Relaxed structures from a DFT study of the aqueous cleavage of the Sn-N bond of Sn(OH)3-NHSn(OH)3 (a cluster model of the oxidised surface of a nitride of Sn) by acid hydrolysis with H3O⁺; 3 further explicit waters, hydrolysis

They can include metastable forms and fragments. Learned potentials proposed many of the starting structures.

The reactants' complex (16 H, 1 N, 10 O and 2 Sn atoms, charge +1, singlet), relaxed in B3LYP-D4 in a continuum of water:
29
pbc="F F F"
O -1.291 0.55 -2.081
Sn -1.352 -1.169 -1.044
O 0.265 -1.982 -1.967
O -2.733 -2.561 -1.325
N -0.217 -0.978 0.737
Sn 0.458 1.011 1.433
O 1.279 2.785 1.908
O 0.506 0.245 3.298
O 2.533 0.182 1.1
O 0.751 1.55 -0.71
O -1.508 1.581 1.337
O 2.406 -0.42 -1.476
O -2.95 -0.146 0.124
H -2.124 1.047 -2.017
H 0.107 -2.175 -2.905
H -2.35 -3.331 -1.779
H -0.766 -1.364 1.515
H 1.449 3.316 1.114
H 0.856 0.89 3.932
H 2.673 -0.191 0.183
H -0.062 1.377 -1.272
H 1.452 0.99 -1.142
H 2.775 -0.514 1.735
H -1.623 2.521 1.123
H 0.608 -1.582 0.654
H 3.102 -0.47 -2.148
H 1.689 -1.062 -1.738
H -2.499 0.608 0.657
H -3.433 -0.706 0.755

The products' complex (16 H, 1 N, 10 O and 2 Sn atoms, charge +1, singlet), relaxed in B3LYP-D4 in a continuum of water:
29
pbc="F F F"
O -1.468 -0.953 -3.598
Sn -0.944 -0.733 -1.698
O 1.155 -0.461 -2.266
O -0.35 -2.275 -0.575
N -3.026 -1.121 -1.101
Sn 1.799 0.413 1.365
O 1.301 1.935 0.151
O 0.629 -1.136 1.794
O 0.55 1.529 2.854
O 3.291 0.699 2.645
O 2.738 -0.401 -0.274
O -1.835 1.297 1.791
O -1.072 1.047 -0.834
H -0.7 -0.914 -4.191
H 1.825 -0.434 -1.473
H 0.437 -2.707 -0.946
H -3.123 -1.111 -0.079
H -2.407 2.077 1.843
H 0.336 -1.596 0.973
H 1.037 2.722 0.656
H -3.665 -0.412 -1.476
H 4.114 0.305 2.31
H 0.566 1.159 3.752
H 3.056 -1.303 -0.104
H -3.353 -2.035 -1.431
H 1.333 0.315 -2.825
H -1.638 1.18 0.826
H -0.178 1.427 -0.627
H -0.411 1.486 2.535
